Relaxed structures from a DFT study of these cases:
- Al on Si's site with added H near the interface of nitrided SiO2 on the polar faces of 4H-SiC
- Al on Si's site near the interface of nitrided SiO2 on the polar faces of 4H-SiC

They can include metastable forms and reference structures, such as a clean host or a free molecule. Learned potentials proposed many of the starting structures, and made any amorphous part.

A periodic cell (C83H4N13O62Si122, charge +1), relaxed in r2SCAN:
284
Lattice="11.0972 0 0 -0.4268 11.089 0 -0.4669 -0.38 26.8402" pbc="T T T"
C 7.994 0.704 0.543
C 2.036 2.06 0.708
C 6.35 6.515 0.75
C 3.295 7.29 0.687
C 0.217 7.95 0.681
C 10.138 2.94 0.791
N 5.014 1.378 0.923
C 1.225 5.058 0.86
N 8.384 8.788 0.886
N 5.415 9.569 0.866
N 2.46 10.252 0.94
N 10.552 10.973 0.896
N 7.103 3.607 0.969
N 4.204 4.284 0.969
N 9.259 5.825 1.008
Si 7.112 10.011 1.246
Si 9.736 1.137 1.3
Si 6.69 1.901 1.345
Si 5.037 7.855 1.269
Si 2.005 8.555 1.319
Si 10.055 9.292 1.284
Si 1.586 0.327 1.351
Si 3.766 2.588 1.352
Si 0.774 3.329 1.411
Si 8.784 4.133 1.418
Si 5.851 4.777 1.427
Si 2.957 5.515 1.412
Si 8.057 7.078 1.393
Si 4.149 10.76 1.354
Si -0.149 6.25 1.452
C 1.588 0.378 3.246
C 9.692 1.134 3.212
C 6.718 1.857 3.241
C 5.004 7.775 3.194
C 2.004 8.502 3.223
C 10.136 9.242 3.207
C 7.138 10.03 3.184
C 4.152 10.735 3.247
C 3.723 2.592 3.254
C 0.757 3.33 3.284
C 8.836 4.086 3.291
C 5.866 4.828 3.298
C 2.897 5.562 3.286
C -0.108 6.286 3.317
C 7.988 7.058 3.275
Si 8.845 10.489 3.84
Si 6.286 0.141 3.874
Si 3.297 0.871 3.886
Si 0.309 1.601 3.876
Si 8.414 2.35 3.884
Si 5.435 3.09 3.893
Si 2.465 3.827 3.901
Si 10.553 4.544 3.889
Si 7.565 5.328 3.912
Si 4.597 6.065 3.896
Si 1.616 6.791 3.875
Si 9.694 7.545 3.88
Si 6.708 8.301 3.853
Si 3.722 9.009 3.857
Si 0.733 9.741 3.865
C 6.286 0.138 5.78
C 3.3 0.876 5.785
C 0.309 1.604 5.773
C 8.42 2.352 5.783
C 5.441 3.095 5.786
C 2.457 3.836 5.79
C 10.553 4.542 5.784
C 7.566 5.324 5.799
C 4.594 6.067 5.788
C 1.62 6.795 5.782
C 9.706 7.53 5.785
C 6.708 8.283 5.77
C 3.72 9.005 5.773
C 0.739 9.739 5.77
C 8.846 10.478 5.755
Si -0.079 6.259 6.214
Si 1.593 0.375 6.396
Si 9.698 1.112 6.393
Si 6.712 1.86 6.414
Si 3.738 2.601 6.407
Si 0.752 3.321 6.397
Si 8.828 4.082 6.406
Si 5.859 4.824 6.418
Si 2.901 5.558 6.404
Si 7.977 7.044 6.414
Si 5.004 7.788 6.415
Si 2.018 8.527 6.421
Si 10.135 9.272 6.406
Si 7.137 10.001 6.407
Si 4.151 10.734 6.41
H 10.358 7.008 7.638
C 1.588 0.379 8.28
C 9.694 1.113 8.274
C 6.709 1.868 8.306
C 3.735 2.614 8.288
C 0.731 3.357 8.278
C 8.825 4.092 8.283
C 5.849 4.831 8.31
C 2.878 5.581 8.283
C -0.172 6.356 8.335
C 7.988 7.049 8.317
C 4.998 7.788 8.309
C 2.015 8.525 8.326
C 10.132 9.266 8.313
C 7.136 10 8.303
C 4.147 10.737 8.31
Si -0.112 -0.087 8.942
Si 7.989 0.637 8.941
Si 5.001 1.376 8.944
Si 2.04 2.093 8.891
Si 10.091 2.843 8.874
Si 7.124 3.594 8.944
Si 1.186 5.094 8.871
Si 4.147 4.335 8.951
Si 9.211 5.782 8.995
Si 6.269 6.556 8.951
Si 3.299 7.296 8.964
Si 0.331 8.097 9.029
Si 8.415 8.784 8.955
Si 5.427 9.506 8.953
Si 2.442 10.258 8.962
C 10.083 2.849 10.721
C 1.15 5.133 10.727
C -0.108 -0.082 10.846
C 7.989 0.646 10.837
C 4.993 1.381 10.838
C 2.042 2.087 10.75
C 7.136 3.609 10.836
C 6.275 6.559 10.846
C 8.418 8.791 10.846
C 4.143 4.345 10.857
C 9.262 5.81 10.866
C 3.281 7.288 10.867
C 0.285 8.042 10.898
C 5.416 9.498 10.852
C 2.427 10.247 10.872
Si 0.728 3.351 11.156
Si 1.591 0.412 11.515
Si 9.708 1.157 11.45
Si 6.699 1.885 11.454
Si 3.704 2.615 11.472
Si 8.86 4.067 11.465
Si 5.863 4.836 11.491
Si 2.843 5.56 11.493
Si -0.124 6.292 11.511
Si 7.982 7.066 11.463
Si 4.988 7.768 11.508
Si 1.998 8.518 11.515
Si 10.115 9.305 11.504
Si 7.12 10.014 11.47
Si 4.144 10.743 11.476
C 0.735 3.355 12.88
C 9.727 1.188 13.346
C 6.685 1.899 13.32
C 7.997 7.075 13.32
C 3.689 2.628 13.377
C 8.901 4.064 13.376
C 5.904 4.847 13.401
C 2.822 5.521 13.428
C 4.969 7.74 13.426
C 1.973 8.505 13.389
C 10.113 9.332 13.404
C 7.112 10.025 13.354
C 4.139 10.729 13.363
C 1.594 0.435 13.5
C -0.127 6.27 13.454
Si 0.361 1.859 13.906
Si 8.406 2.372 13.946
Si 2.215 3.754 13.898
Si -0.373 4.4 13.919
Si 7.661 5.347 13.944
Si 3.689 9.003 13.95
Si 6.257 0.177 13.964
Si 3.336 0.906 14.02
Si 5.423 3.143 14.004
Si 9.676 7.602 13.978
Si 6.698 8.282 13.993
Si 8.805 10.572 13.965
Si 4.551 5.979 14.067
Si 1.57 6.752 14.1
Si 0.721 9.763 14.092
C 0.739 3.317 15.203
H 6.706 8.277 15.473
O 3.639 0.987 15.642
O 8.39 2.205 15.583
O 7.955 5.47 15.555
O 3.493 8.964 15.571
O 8.555 10.755 15.597
N 6.302 0.425 15.704
O 4.545 5.692 15.703
N 9.505 7.795 15.685
N 5.377 3.12 15.761
N 0.741 9.447 15.834
N 1.64 6.815 15.872
Si 7.923 0.768 16.217
Si 5.058 1.481 16.311
H 0.725 3.287 16.291
Si 2.141 8.457 16.315
Si 8.992 6.337 16.451
Si 5.012 4.512 16.747
O 10.367 5.462 16.701
Si -0.619 8.795 16.718
Si 0.619 6.271 17.191
O 6.13 5.19 17.716
O 0.036 7.7 17.734
O 7.916 0.88 17.793
O 3.917 3.946 17.842
O 8.233 6.786 17.772
O 2.6 8.434 17.839
O 9.759 9.708 17.84
O 4.91 1.534 17.925
Si 6.88 6.36 18.54
O 1.169 5.667 18.611
O 5.962 7.686 18.701
O 0.291 0.662 18.837
Si 4.001 2.607 18.771
O 2.521 2.004 18.986
Si 10.016 10.486 19.232
Si 7.625 0.395 19.3
O 6.034 10.349 19.344
Si 2.476 8.865 19.379
O 2.085 10.433 19.387
Si 1.73 0.751 19.585
O 9.011 -0.226 19.809
Si 5.542 8.844 19.758
O 7.441 5.811 19.944
Si 0.691 6.382 20.033
O 3.954 8.782 20.015
O 10.15 6.221 20.12
O 1.437 7.843 20.104
O 7.413 1.746 20.156
O 4.641 2.83 20.227
O -0.371 9.812 20.564
Si 8.814 5.527 20.759
O 8.938 3.901 20.881
O 1.42 0.869 21.186
O 6.238 8.445 21.155
Si 7.929 2.718 21.358
O 1.205 5.649 21.39
Si 5.139 2.626 21.748
Si 0.215 10.672 21.835
O 6.559 3.39 21.928
O 5.439 1.078 22.153
O 8.583 6.155 22.221
O 7.594 10.432 22.167
O 8.666 1.84 22.509
Si 6.609 9.209 22.513
O 10.532 0.034 22.785
O 3.992 3.126 22.757
O 1.271 9.899 22.797
Si 8.978 0.328 23.004
Si 1.306 5.783 22.992
O 5.308 9.811 23.255
O 2.364 6.921 23.439
Si 5.28 0.241 23.529
Si 7.735 6.62 23.493
O 7.341 8.173 23.47
O 1.836 4.376 23.558
O 6.403 5.712 23.662
O -0.087 6.135 23.728
O 3.72 0.23 23.872
Si 3.193 3.666 24.039
Si 2.042 10.355 24.153
O 8.63 0.013 24.575
O 4.6 7.321 24.714
O 6.14 0.872 24.776
O 4.206 4.683 24.788
Si 5.306 5.863 24.826
O 8.641 6.533 24.812
Si 3.001 7.526 24.785
O 2.579 9.059 24.935
O 1.51 0.127 25.126
O 2.658 2.536 25.072
Si 10.133 6.053 25.082
O -0.047 2.158 25.202
O 8.271 2.374 25.349
Si 7.603 0.87 25.502
O 9.993 4.471 25.461
Si 1.431 1.651 25.667
Si 9.74 2.912 25.807
O 2.526 6.702 26.115
O -0.28 7.143 26.117
O 6.147 5.855 26.205
H 0.8 4.686 26.609

A periodic cell (C83H4N13O62Si122, charge -1), relaxed in r2SCAN:
284
Lattice="11.0972 0 0 -0.4268 11.089 0 -0.4669 -0.38 26.8402" pbc="T T T"
C 7.989 0.704 0.551
C 2.031 2.066 0.712
C 3.29 7.291 0.698
C 0.211 7.952 0.689
C 10.133 2.942 0.802
C 6.34 6.518 0.757
N 5.01 1.379 0.926
C 1.218 5.061 0.861
N 8.376 8.788 0.885
N 5.408 9.567 0.87
N 2.454 10.254 0.939
N 10.547 10.976 0.895
N 7.1 3.609 0.973
N 4.2 4.284 0.964
N 9.252 5.826 1.002
Si 9.734 1.136 1.32
Si 5.028 7.856 1.294
Si 1.997 8.554 1.34
Si 10.048 9.292 1.304
Si 7.106 10.007 1.268
Si 1.581 0.331 1.363
Si 6.684 1.905 1.362
Si 3.764 2.591 1.368
Si 0.767 3.338 1.434
Si 8.781 4.14 1.442
Si 5.846 4.778 1.441
Si 2.95 5.514 1.426
Si 8.048 7.078 1.405
Si 4.142 10.759 1.373
Si -0.156 6.253 1.472
C 1.583 0.39 3.239
C 9.687 1.136 3.219
C 6.714 1.858 3.249
C 4.993 7.776 3.204
C 1.994 8.5 3.227
C 10.128 9.242 3.208
C 7.133 10.031 3.191
C 3.717 2.594 3.26
C 0.749 3.34 3.296
C 8.836 4.092 3.304
C 5.859 4.829 3.303
C 2.89 5.562 3.284
C -0.117 6.292 3.315
C 7.975 7.058 3.27
C 4.144 10.734 3.256
Si 6.279 0.14 3.889
Si 3.29 0.872 3.897
Si 0.304 1.611 3.892
Si 8.413 2.356 3.9
Si 5.43 3.091 3.905
Si 2.458 3.832 3.918
Si 10.552 4.571 3.942
Si 7.56 5.332 3.927
Si 4.585 6.064 3.91
Si 1.6 6.784 3.906
Si 9.684 7.54 3.905
Si 6.699 8.299 3.868
Si 3.705 9.007 3.886
Si 0.726 9.752 3.871
Si 8.844 10.486 3.866
C 0.739 9.784 5.739
C 6.278 0.137 5.788
C 3.297 0.879 5.79
C 0.303 1.62 5.782
C 8.417 2.354 5.79
C 5.437 3.094 5.793
C 2.455 3.831 5.801
C 10.557 4.591 5.814
C 7.558 5.323 5.807
C 4.588 6.062 5.797
C 1.62 6.762 5.77
C 9.651 7.529 5.766
C 6.688 8.284 5.774
C 3.691 8.999 5.785
C 8.851 10.471 5.766
Si 1.585 0.381 6.394
Si 9.695 1.102 6.395
Si 6.712 1.859 6.418
Si 3.732 2.6 6.414
Si 0.733 3.351 6.411
Si 8.848 4.093 6.409
Si 5.857 4.825 6.424
Si 2.883 5.561 6.413
Si -0.108 6.377 6.443
Si 7.975 7.052 6.415
Si 4.982 7.792 6.418
Si 10.175 9.211 6.442
Si 7.142 9.999 6.407
Si 4.136 10.719 6.413
Si 1.931 8.495 6.455
H 0.31 8.039 7.066
C 1.587 0.365 8.284
C 9.691 1.116 8.28
C 6.709 1.865 8.311
C 3.737 2.606 8.296
C 0.743 3.334 8.297
C 8.825 4.09 8.286
C 5.851 4.824 8.316
C 2.881 5.566 8.3
C -0.141 6.265 8.326
C 7.986 7.049 8.317
C 5.002 7.778 8.316
C 10.088 9.296 8.344
C 7.122 9.999 8.307
C 4.144 10.735 8.316
C 2.054 8.526 8.362
Si -0.12 -0.096 8.943
Si 7.99 0.631 8.934
Si 5.002 1.369 8.94
Si 2.036 2.078 8.889
Si 10.096 2.845 8.869
Si 7.134 3.594 8.936
Si 4.146 4.331 8.949
Si 1.165 5.09 8.902
Si 9.269 5.801 8.942
Si 6.28 6.551 8.945
Si 0.296 8.026 8.871
Si 8.408 8.782 8.95
Si 5.42 9.499 8.946
Si 3.3 7.285 8.967
Si 2.44 10.24 8.964
C 10.09 2.842 10.725
C 7.992 0.637 10.839
C 4.996 1.37 10.842
C 2.048 2.073 10.757
C 7.141 3.6 10.838
C 1.173 5.108 10.767
C 9.269 5.805 10.849
C 6.277 6.548 10.848
C 0.282 8.023 10.85
C 8.411 8.781 10.848
C -0.105 -0.087 10.854
C 4.151 4.331 10.865
C 3.285 7.27 10.879
C 5.415 9.489 10.855
C 2.426 10.238 10.881
Si 0.736 3.339 11.162
Si 9.713 1.149 11.444
Si 6.703 1.876 11.446
Si 8.868 4.07 11.444
Si 7.991 7.052 11.447
Si 1.592 0.4 11.509
Si 3.708 2.603 11.467
Si 5.868 4.826 11.482
Si 2.849 5.543 11.499
Si -0.116 6.292 11.481
Si 4.988 7.755 11.5
Si 1.977 8.497 11.484
Si 10.127 9.278 11.471
Si 7.122 10.002 11.462
Si 4.141 10.73 11.47
C 0.737 3.33 12.889
C 9.727 1.176 13.348
C 6.687 1.888 13.322
C 8 7.062 13.317
C 3.692 2.614 13.383
C 8.903 4.055 13.371
C 5.907 4.836 13.405
C 2.829 5.506 13.444
C 4.972 7.728 13.429
C 1.97 8.491 13.383
C 10.115 9.317 13.396
C 7.112 10.014 13.355
C 4.14 10.717 13.366
C 1.594 0.422 13.51
C -0.125 6.258 13.454
Si 0.36 1.843 13.913
Si 8.409 2.364 13.936
Si 2.216 3.74 13.903
Si -0.371 4.39 13.909
Si 7.665 5.336 13.935
Si 3.685 8.988 13.938
Si 6.258 0.163 13.955
Si 3.336 0.892 14.018
Si 5.425 3.132 13.996
Si 9.681 7.588 13.963
Si 6.702 8.269 13.984
Si 8.809 10.557 13.953
Si 4.555 5.97 14.064
Si 1.569 6.738 14.089
Si 0.719 9.749 14.077
C 0.737 3.307 15.211
H 6.715 8.264 15.466
O 3.641 0.974 15.648
O 8.39 2.198 15.58
O 7.951 5.457 15.556
O 3.492 8.95 15.567
O 8.559 10.743 15.595
N 6.304 0.413 15.705
O 4.559 5.691 15.712
N 9.51 7.782 15.682
N 5.38 3.109 15.764
N 0.739 9.439 15.834
N 1.635 6.805 15.877
Si 7.927 0.759 16.201
Si 5.062 1.47 16.302
H 0.721 3.284 16.3
Si 2.136 8.448 16.301
Si 8.989 6.328 16.441
Si 5.016 4.501 16.738
O 10.358 5.453 16.724
Si -0.619 8.783 16.708
Si 0.613 6.268 17.188
O 6.126 5.173 17.729
O 0.032 7.695 17.742
O 7.923 0.873 17.784
O 3.918 3.939 17.841
O 8.226 6.781 17.766
O 2.594 8.438 17.833
O 9.757 9.695 17.84
O 4.911 1.522 17.923
Si 6.877 6.353 18.531
O 1.164 5.666 18.617
O 5.956 7.679 18.7
O 0.285 0.656 18.831
Si 4.001 2.597 18.759
O 2.517 1.999 18.978
Si 10.011 10.477 19.225
Si 7.625 0.392 19.285
O 6.032 10.345 19.337
Si 2.47 8.864 19.369
O 2.081 10.433 19.395
Si 1.723 0.75 19.579
O 9.007 -0.231 19.804
Si 5.538 8.841 19.751
O 7.435 5.816 19.944
Si 0.683 6.386 20.03
O 3.949 8.782 20.007
O 7.41 1.741 20.146
O 10.14 6.225 20.121
O 1.433 7.846 20.105
O 4.631 2.814 20.224
O -0.376 9.815 20.565
Si 8.805 5.528 20.758
O 8.928 3.898 20.872
O 1.407 0.878 21.178
O 6.23 8.448 21.152
Si 7.919 2.714 21.35
O 1.188 5.658 21.393
Si 5.129 2.62 21.746
Si 0.207 10.68 21.834
O 6.548 3.391 21.912
O 5.442 1.078 22.157
O 8.572 6.147 22.223
O 7.593 10.428 22.165
O 8.652 1.838 22.503
Si 6.604 9.208 22.512
O 3.979 3.122 22.748
O 10.521 0.043 22.78
O 1.266 9.913 22.793
Si 8.966 0.33 23.011
Si 1.286 5.787 22.998
O 5.306 9.814 23.253
O 2.335 6.931 23.442
Si 5.282 0.244 23.538
O 1.829 4.378 23.543
Si 7.728 6.612 23.5
O 7.336 8.166 23.46
O 6.396 5.706 23.662
O -0.108 6.127 23.73
O 3.718 0.236 23.862
Si 3.18 3.665 24.035
Si 2.037 10.366 24.156
O 8.616 0.008 24.574
O 4.587 7.322 24.664
O 6.142 0.872 24.778
O 4.197 4.685 24.769
Si 5.292 5.868 24.824
O 8.633 6.533 24.814
Si 2.992 7.53 24.786
O 2.579 9.067 24.922
O 1.503 0.138 25.117
O 2.645 2.535 25.058
Si 10.125 6.05 25.102
O -0.055 2.16 25.205
O 8.272 2.364 25.347
Si 7.601 0.865 25.527
O 9.98 4.466 25.453
Si 1.422 1.657 25.685
Si 9.734 2.91 25.829
O 2.538 6.708 26.114
O -0.285 7.148 26.114
O 6.119 5.874 26.201
H 0.795 4.685 26.611

A periodic cell (C83H4N13O62Si122, net moment 1 μB), relaxed in r2SCAN:
284
Lattice="11.0972 0 0 -0.4268 11.089 0 -0.4669 -0.38 26.8402" pbc="T T T"
C 7.985 0.702 0.541
C 2.026 2.059 0.71
C 3.286 7.288 0.691
C 0.208 7.948 0.683
C 10.129 2.94 0.793
C 6.34 6.515 0.752
N 5.005 1.377 0.92
C 1.215 5.058 0.859
N 8.374 8.786 0.883
N 5.405 9.565 0.862
N 2.45 10.249 0.937
N 10.543 10.971 0.893
N 7.095 3.607 0.969
N 4.193 4.284 0.969
N 9.25 5.824 1.002
Si 9.728 1.135 1.304
Si 6.68 1.902 1.349
Si 5.027 7.852 1.277
Si 1.994 8.55 1.328
Si 10.046 9.288 1.292
Si 7.103 10.007 1.251
Si 1.576 0.324 1.357
Si 3.758 2.588 1.358
Si 0.763 3.332 1.421
Si 8.776 4.135 1.428
Si 5.842 4.776 1.433
Si 2.945 5.514 1.423
Si 8.048 7.075 1.4
Si 4.139 10.757 1.357
Si -0.158 6.249 1.462
C 1.578 0.378 3.246
C 9.683 1.134 3.208
C 6.71 1.856 3.24
C 4.994 7.772 3.194
C 1.993 8.496 3.225
C 10.125 9.238 3.205
C 7.128 10.028 3.181
C 4.143 10.733 3.244
C 3.713 2.591 3.255
C 0.746 3.334 3.288
C 8.831 4.087 3.296
C 5.856 4.827 3.299
C 2.883 5.562 3.29
C -0.119 6.286 3.312
C 7.98 7.056 3.275
Si 8.836 10.487 3.84
Si 6.276 0.139 3.875
Si 3.288 0.869 3.886
Si 0.299 1.605 3.879
Si 8.407 2.352 3.887
Si 5.426 3.089 3.896
Si 2.454 3.828 3.91
Si 10.547 4.561 3.919
Si 7.557 5.328 3.919
Si 4.583 6.062 3.902
Si 1.591 6.785 3.902
Si 9.69 7.536 3.9
Si 6.7 8.297 3.856
Si 3.712 9.006 3.858
Si 0.722 9.738 3.868
C 8.834 10.481 5.747
C 6.276 0.137 5.778
C 3.293 0.873 5.779
C 0.298 1.608 5.77
C 8.412 2.35 5.781
C 5.433 3.092 5.786
C 2.448 3.833 5.794
C 10.549 4.569 5.799
C 7.558 5.323 5.8
C 4.581 6.062 5.791
C 1.588 6.787 5.791
C 9.688 7.534 5.785
C 6.696 8.282 5.767
C 3.714 9.003 5.765
C 0.727 9.735 5.766
Si 1.583 0.374 6.383
Si 9.69 1.109 6.391
Si 6.707 1.859 6.413
Si 3.728 2.599 6.407
Si 0.736 3.335 6.405
Si 8.834 4.083 6.404
Si 5.853 4.823 6.418
Si 2.876 5.562 6.412
Si -0.127 6.304 6.408
Si 7.98 7.049 6.414
Si 4.996 7.783 6.413
Si 2.011 8.509 6.407
Si 10.114 9.257 6.396
Si 7.128 9.998 6.402
Si 4.141 10.728 6.409
C 1.589 0.387 8.257
C 9.691 1.104 8.273
C 6.707 1.862 8.305
C 3.736 2.604 8.289
C 0.736 3.34 8.288
C 8.829 4.089 8.278
C 5.849 4.821 8.308
C 2.879 5.559 8.293
C -0.131 6.312 8.287
C 7.981 7.043 8.309
C 4.997 7.777 8.308
C 2.024 8.496 8.297
C 10.098 9.255 8.282
C 7.124 9.996 8.299
C 4.138 10.726 8.309
Si -0.105 -0.115 8.93
Si 7.989 0.629 8.932
Si 4.997 1.364 8.937
Si 2.036 2.086 8.884
Si 10.094 2.837 8.866
Si 7.132 3.592 8.934
Si 4.146 4.326 8.946
Si 1.163 5.098 8.89
Si 9.271 5.806 8.931
Si 6.274 6.546 8.943
Si 0.297 8.04 8.948
Si 8.407 8.771 8.935
Si 5.418 9.497 8.944
Si 3.294 7.275 8.952
Si 2.414 10.231 8.95
H 0.732 9.751 9.686
C 10.087 2.838 10.718
C 7.988 0.635 10.833
C 4.994 1.367 10.836
C 2.046 2.07 10.751
C 7.139 3.598 10.831
C 1.166 5.106 10.755
C 9.272 5.802 10.836
C 6.276 6.546 10.841
C 8.414 8.78 10.835
C 5.416 9.485 10.848
C -0.113 -0.091 10.855
C 4.148 4.328 10.858
C 3.282 7.27 10.864
C 0.279 8.012 10.876
C 2.431 10.232 10.883
Si 0.733 3.335 11.157
Si 9.703 1.152 11.444
Si 6.701 1.875 11.445
Si 8.865 4.066 11.441
Si 7.991 7.048 11.441
Si 1.592 0.402 11.52
Si 3.706 2.601 11.466
Si 5.866 4.823 11.481
Si 2.846 5.54 11.493
Si -0.122 6.269 11.497
Si 4.988 7.753 11.496
Si 1.99 8.491 11.504
Si 10.113 9.28 11.492
Si 7.121 10.001 11.459
Si 4.15 10.73 11.471
C 0.735 3.328 12.883
C 9.725 1.174 13.345
C 6.685 1.886 13.316
C 8 7.06 13.308
C 7.112 10.011 13.348
C 3.69 2.612 13.377
C 8.902 4.052 13.364
C 5.905 4.833 13.398
C 2.827 5.504 13.434
C 4.97 7.725 13.421
C 1.971 8.485 13.387
C 10.113 9.314 13.4
C 4.14 10.714 13.363
C 1.594 0.419 13.507
C -0.127 6.252 13.454
Si 0.359 1.841 13.911
Si 8.406 2.362 13.935
Si 2.214 3.737 13.898
Si -0.373 4.383 13.911
Si 7.663 5.333 13.932
Si 3.688 8.985 13.941
Si 6.258 0.162 13.956
Si 3.337 0.89 14.018
Si 5.424 3.13 13.996
Si 9.677 7.583 13.968
Si 6.701 8.265 13.979
Si 8.805 10.556 13.956
Si 4.554 5.965 14.061
Si 1.569 6.732 14.094
Si 0.72 9.745 14.083
C 0.737 3.302 15.206
O 7.953 5.455 15.548
H 6.713 8.258 15.46
O 3.641 0.972 15.644
O 8.39 2.196 15.576
O 3.492 8.945 15.566
O 8.556 10.742 15.593
N 6.304 0.412 15.701
O 4.554 5.685 15.704
N 9.506 7.778 15.681
N 5.378 3.107 15.759
N 0.739 9.431 15.833
N 1.636 6.798 15.874
Si 7.925 0.758 16.205
Si 5.061 1.469 16.304
H 0.722 3.278 16.295
Si 2.138 8.44 16.306
Si 8.988 6.322 16.442
Si 5.013 4.499 16.739
O 10.36 5.447 16.712
Si -0.621 8.779 16.711
Si 0.614 6.259 17.189
O 6.126 5.173 17.721
O 0.032 7.688 17.736
O 7.92 0.872 17.785
O 3.915 3.935 17.836
O 8.227 6.774 17.765
O 2.596 8.425 17.834
O 9.756 9.692 17.837
O 4.911 1.523 17.922
Si 6.876 6.35 18.532
O 1.164 5.657 18.614
O 5.956 7.676 18.695
O 0.285 0.651 18.829
Si 3.998 2.596 18.761
O 2.517 1.992 18.975
Si 10.011 10.474 19.225
Si 7.622 0.388 19.288
O 6.031 10.341 19.334
Si 2.471 8.856 19.371
O 2.079 10.424 19.384
Si 1.724 0.742 19.576
Si 5.538 8.837 19.749
O 9.006 -0.235 19.803
O 7.434 5.81 19.942
Si 0.684 6.377 20.03
O 3.949 8.777 20.008
O 7.408 1.738 20.147
O 10.142 6.217 20.119
O 1.433 7.837 20.102
O 4.629 2.818 20.223
O -0.377 9.807 20.561
Si 8.806 5.523 20.756
O 8.928 3.895 20.872
O 6.233 8.442 21.148
O 1.412 0.866 21.177
Si 7.919 2.711 21.35
O 1.193 5.647 21.391
Si 5.128 2.619 21.744
Si 0.208 10.67 21.831
O 6.548 3.385 21.915
O 5.434 1.073 22.149
O 8.573 6.145 22.221
O 7.589 10.427 22.162
O 8.655 1.835 22.502
Si 6.602 9.204 22.507
O 10.523 0.035 22.777
O 3.982 3.119 22.752
O 1.263 9.901 22.794
Si 8.968 0.325 23.003
Si 1.292 5.78 22.995
O 5.302 9.807 23.247
O 2.347 6.921 23.439
Si 5.276 0.238 23.528
Si 7.727 6.612 23.494
O 7.334 8.165 23.461
O 1.829 4.372 23.55
O 6.395 5.705 23.661
O -0.101 6.128 23.728
O 3.715 0.228 23.863
Si 3.183 3.661 24.038
Si 2.035 10.356 24.153
O 8.619 0.008 24.57
O 4.589 7.317 24.69
O 6.137 0.867 24.77
O 4.199 4.679 24.778
Si 5.296 5.861 24.825
O 8.633 6.532 24.81
Si 2.992 7.523 24.785
O 2.574 9.059 24.927
O 1.502 0.129 25.119
O 2.648 2.531 25.066
Si 10.125 6.049 25.09
O -0.056 2.156 25.202
O 8.267 2.366 25.343
Si 7.597 0.865 25.509
O 9.982 4.466 25.454
Si 1.421 1.65 25.675
Si 9.732 2.909 25.815
O 2.526 6.7 26.114
O -0.287 7.144 26.113
O 6.132 5.862 26.202
H 0.793 4.684 26.609
